Relaxed surfaces of Mo2Ga2C (P63/mmc)

Miller indices refer to the conventional cell with roughly a = 3.0 Å, c = 18.0 Å. A slab's termination, or an adsorbate's site, needn't be the most stable one. Unless it was free, the lattice is the bulk crystal's, which may come from another functional.

A (0001) slab with C added as an adsorbate (7 C, 12 Ga and 12 Mo atoms), relaxed in r2SCAN with the first 21 atoms held:
31
Lattice="0 5.2799 0 -4.5725 2.6399 0 0 0 30.0866" pbc="T T F"
Ga -1.524 0.88 6.011
Ga -3.048 3.52 6.011
Ga 0 3.52 6.011
Mo -3.048 1.76 8.137
Mo 0 1.76 8.137
Mo -1.524 4.4 8.137
C 0 0 9.31
C -1.524 2.64 9.31
C -3.048 5.28 9.31
Mo -1.524 0.88 10.477
Mo -3.048 3.52 10.477
Mo 0 3.52 10.477
Ga -3.048 1.76 12.567
Ga 0 1.76 12.567
Ga -1.524 4.4 12.567
Ga -3.048 1.76 15.02
Ga 0 1.76 15.02
Ga -1.524 4.4 15.02
Mo -1.524 0.88 17.109
Mo -3.048 3.52 17.109
Mo 0 3.52 17.109
C -0.001 0.001 18.271
C -1.523 2.641 18.27
C -3.048 5.278 18.27
Mo -3.048 1.76 19.433
Mo 0 1.76 19.471
Mo -1.524 4.4 19.471
Ga -1.46 0.843 21.484
Ga -0.06 3.483 21.485
Ga -3.047 3.591 21.485
C -3.046 1.758 22.048

A (0001) slab with O added as an adsorbate (6 C, 12 Ga, 12 Mo and 1 O atoms), relaxed in r2SCAN with the first 21 atoms held:
31
Lattice="0 5.2799 0 -4.5725 2.6399 0 0 0 30.0866" pbc="T T F"
Ga -1.524 0.88 6.011
Ga -3.048 3.52 6.011
Ga 0 3.52 6.011
Mo -3.048 1.76 8.137
Mo 0 1.76 8.137
Mo -1.524 4.4 8.137
C 0 0 9.31
C -1.524 2.64 9.31
C -3.048 5.28 9.31
Mo -1.524 0.88 10.477
Mo -3.048 3.52 10.477
Mo 0 3.52 10.477
Ga -3.048 1.76 12.567
Ga 0 1.76 12.567
Ga -1.524 4.4 12.567
Ga -3.048 1.76 15.02
Ga 0 1.76 15.02
Ga -1.524 4.4 15.02
Mo -1.524 0.88 17.109
Mo -3.048 3.52 17.109
Mo 0 3.52 17.109
C 0 0 18.271
C -1.524 2.64 18.293
C -3.048 5.28 18.274
Mo -4.554 4.388 19.456
Mo -1.523 4.422 19.456
Mo -3.068 7.03 19.456
Ga -1.533 0.974 21.546
Ga -2.963 3.481 21.546
Ga -0.077 3.466 21.546
O -1.524 2.64 22.608

A (0001) slab with O added as an adsorbate (6 C, 12 Ga, 12 Mo and 1 O atoms), relaxed in r2SCAN with the first 21 atoms held:
31
Lattice="0 5.2799 0 -4.5725 2.6399 0 0 0 30.0866" pbc="T T F"
Ga -1.524 0.88 6.011
Ga -3.048 3.52 6.011
Ga 0 3.52 6.011
Mo -3.048 1.76 8.137
Mo 0 1.76 8.137
Mo -1.524 4.4 8.137
C 0 0 9.31
C -1.524 2.64 9.31
C -3.048 5.28 9.31
Mo -1.524 0.88 10.477
Mo -3.048 3.52 10.477
Mo 0 3.52 10.477
Ga -3.048 1.76 12.567
Ga 0 1.76 12.567
Ga -1.524 4.4 12.567
Ga -3.048 1.76 15.02
Ga 0 1.76 15.02
Ga -1.524 4.4 15.02
Mo -1.524 0.88 17.109
Mo -3.048 3.52 17.109
Mo 0 3.52 17.109
C -0.026 0.015 18.285
C -1.498 2.655 18.285
C -3.048 5.25 18.285
Mo -3.048 1.76 19.332
Mo 0 1.76 19.519
Mo -1.524 4.4 19.519
Ga -1.652 0.954 21.505
Ga -3.048 3.372 21.505
Ga -4.444 6.233 21.505
O -3.049 1.761 22.662

A (0001) slab (6 C, 12 Ga and 12 Mo atoms), relaxed in HSE06+D4 with the first 21 atoms held:
30
Lattice="0 5.2799 0 -4.5725 2.6399 0 0 0 30.0866" pbc="T T F"
Ga -1.524 0.88 6.011
Ga -3.048 3.52 6.011
Ga 0 3.52 6.011
Mo -3.048 1.76 8.137
Mo 0 1.76 8.137
Mo -1.524 4.4 8.137
C 0 0 9.31
C -1.524 2.64 9.31
C -3.048 5.28 9.31
Mo -1.524 0.88 10.477
Mo -3.048 3.52 10.477
Mo 0 3.52 10.477
Ga -3.048 1.76 12.567
Ga 0 1.76 12.567
Ga -1.524 4.4 12.567
Ga -3.048 1.76 15.02
Ga 0 1.76 15.02
Ga -1.524 4.4 15.02
Mo -1.524 0.88 17.109
Mo -3.048 3.52 17.109
Mo 0 3.52 17.109
C 0 0 18.238
C -1.524 2.64 18.238
C -3.048 5.28 18.238
Mo -3.048 1.76 19.377
Mo 0 1.76 19.377
Mo -1.524 4.4 19.377
Ga -1.524 0.88 21.491
Ga -3.048 3.52 21.491
Ga 0 3.52 21.491

A (0001) slab with C added as an adsorbate (7 C, 12 Ga and 12 Mo atoms), relaxed in HSE06+D4 with the first 21 atoms held:
31
Lattice="0 5.2799 0 -4.5725 2.6399 0 0 0 30.0866" pbc="T T F"
Ga -1.524 0.88 6.011
Ga -3.048 3.52 6.011
Ga 0 3.52 6.011
Mo -3.048 1.76 8.137
Mo 0 1.76 8.137
Mo -1.524 4.4 8.137
C 0 0 9.31
C -1.524 2.64 9.31
C -3.048 5.28 9.31
Mo -1.524 0.88 10.477
Mo -3.048 3.52 10.477
Mo 0 3.52 10.477
Ga -3.048 1.76 12.567
Ga 0 1.76 12.567
Ga -1.524 4.4 12.567
Ga -3.048 1.76 15.02
Ga 0 1.76 15.02
Ga -1.524 4.4 15.02
Mo -1.524 0.88 17.109
Mo -3.048 3.52 17.109
Mo 0 3.52 17.109
C -0.001 0 18.233
C -1.523 2.64 18.233
C -3.048 5.279 18.233
Mo -3.048 1.76 19.36
Mo 0 1.76 19.395
Mo -1.524 4.4 19.395
Ga -1.464 0.845 21.389
Ga -0.064 3.484 21.388
Ga -3.049 3.593 21.388
C -3.051 1.762 21.948

A (0001) slab with O added as an adsorbate (6 C, 12 Ga, 12 Mo and 1 O atoms), relaxed in HSE06+D4 with the first 21 atoms held:
31
Lattice="0 5.2799 0 -4.5725 2.6399 0 0 0 30.0866" pbc="T T F"
Ga -1.524 0.88 6.011
Ga -3.048 3.52 6.011
Ga 0 3.52 6.011
Mo -3.048 1.76 8.137
Mo 0 1.76 8.137
Mo -1.524 4.4 8.137
C 0 0 9.31
C -1.524 2.64 9.31
C -3.048 5.28 9.31
Mo -1.524 0.88 10.477
Mo -3.048 3.52 10.477
Mo 0 3.52 10.477
Ga -3.048 1.76 12.567
Ga 0 1.76 12.567
Ga -1.524 4.4 12.567
Ga -3.048 1.76 15.02
Ga 0 1.76 15.02
Ga -1.524 4.4 15.02
Mo -1.524 0.88 17.109
Mo -3.048 3.52 17.109
Mo 0 3.52 17.109
C 0 0 18.234
C -3.048 5.28 18.234
C -1.524 2.64 18.258
Mo -4.552 4.388 19.39
Mo -1.524 4.424 19.39
Mo -3.069 7.028 19.39
Ga -1.526 0.992 21.426
Ga -2.951 3.466 21.426
Ga -0.096 3.462 21.426
O -1.524 2.64 22.517

A (0001) slab with O added as an adsorbate (6 C, 12 Ga, 12 Mo and 1 O atoms), relaxed in HSE06+D4 with the first 21 atoms held:
31
Lattice="0 5.2799 0 -4.5725 2.6399 0 0 0 30.0866" pbc="T T F"
Ga -1.524 0.88 6.011
Ga -3.048 3.52 6.011
Ga 0 3.52 6.011
Mo -3.048 1.76 8.137
Mo 0 1.76 8.137
Mo -1.524 4.4 8.137
C 0 0 9.31
C -1.524 2.64 9.31
C -3.048 5.28 9.31
Mo -1.524 0.88 10.477
Mo -3.048 3.52 10.477
Mo 0 3.52 10.477
Ga -3.048 1.76 12.567
Ga 0 1.76 12.567
Ga -1.524 4.4 12.567
Ga -3.048 1.76 15.02
Ga 0 1.76 15.02
Ga -1.524 4.4 15.02
Mo -1.524 0.88 17.109
Mo -3.048 3.52 17.109
Mo 0 3.52 17.109
C -0.028 0.016 18.249
C -1.497 2.655 18.248
C -3.048 5.248 18.248
Mo -3.049 1.76 19.273
Mo 0 1.76 19.445
Mo -1.524 4.4 19.445
Ga -1.66 0.958 21.404
Ga -3.048 3.364 21.403
Ga -4.437 6.237 21.403
O -3.047 1.759 22.574
